Relaxed structures: Cmc21 Cs2Se3(010) on Fd-3m Si(110)

2 cells of Cs2Se3(010) on 6 of Si(110), with [101] along [001]; the film is strained by +1.4% and −5.0% in the plane and +1.6% along its normal. The learned potential PET-MAD placed the film on the substrate, for up to three pairs of terminations. DFT then relaxed up to 6 Å on each side of the interface, with the rest of the substrate held and the rest of the film rigid, and the same atoms of each slab alone.

The strained slab of Cmc21 Cs2Se3(010) alone (32 Cs and 48 Se atoms), relaxed in r2SCAN+rVV10:
80
Lattice="0 10.862 0 -11.5209 0 0 0 0 34.56" pbc="T T F"
Cs -10.93 0.52 6.677
Cs -5.177 5.959 6.677
Cs -0.499 4.786 6.761
Cs -6.258 10.217 6.764
Se -5.522 2.645 7.52
Se -8.59 5.416 7.536
Se -11.285 8.073 7.53
Se -2.827 10.848 7.532
Se -3.209 2.296 7.979
Se -8.972 7.725 7.987
Se -8.995 2.368 8.998
Se -3.235 7.798 8.999
Se -2.815 5.484 9.448
Se -8.572 0.055 9.45
Se -11.308 2.665 9.518
Se -5.547 8.099 9.522
Cs -6.364 4.695 10.354
Cs -0.606 10.129 10.355
Cs -5.005 0.608 10.524
Cs -10.769 6.033 10.53
Cs -2.173 3.28 12.328
Cs -7.934 8.711 12.328
Cs -9.248 2.014 12.552
Cs -3.487 7.445 12.552
Se -5.709 2.746 13.395
Se -8.401 5.369 13.373
Se -11.47 8.177 13.395
Se -2.641 10.8 13.373
Se -6.099 5.04 13.902
Se -0.339 10.471 13.902
Se -0.343 5.043 14.823
Se -6.104 10.473 14.823
Se -11.47 2.75 15.328
Se -2.648 5.373 15.345
Se -5.71 8.181 15.328
Se -8.409 10.804 15.345
Cs -3.483 2.012 16.171
Cs -9.243 7.443 16.171
Cs -7.932 3.283 16.392
Cs -2.172 8.714 16.392
Cs -10.814 0.565 18.162
Cs -5.053 5.996 18.162
Cs -0.607 4.729 18.387
Cs -6.368 10.161 18.387
Se -2.829 0.031 19.229
Se -5.521 2.654 19.208
Se -8.589 5.462 19.229
Se -11.281 8.085 19.208
Se -3.219 2.325 19.737
Se -8.979 7.756 19.737
Se -8.984 2.327 20.658
Se -3.224 7.758 20.658
Se -8.59 0.035 21.162
Se -11.289 2.658 21.18
Se -2.83 5.466 21.162
Se -5.529 8.088 21.18
Cs -6.363 4.728 22.005
Cs -0.603 10.159 22.005
Cs -5.052 0.568 22.226
Cs -10.813 5.998 22.226
Cs -2.144 3.306 24.009
Cs -7.905 8.737 24.009
Cs -9.258 1.987 24.186
Cs -3.498 7.418 24.186
Se -5.701 2.747 25.126
Se -8.436 5.375 25.067
Se -11.462 8.178 25.126
Se -2.676 10.806 25.067
Se -6.124 5.059 25.579
Se -0.363 10.49 25.579
Se -0.341 5.015 26.576
Se -6.101 10.446 26.576
Se -11.462 2.715 27.026
Se -2.66 5.359 27.011
Se -5.702 8.146 27.026
Se -8.421 10.79 27.011
Cs -3.382 2.077 27.834
Cs -9.142 7.508 27.834
Cs -8.057 3.203 27.93
Cs -2.297 8.634 27.93
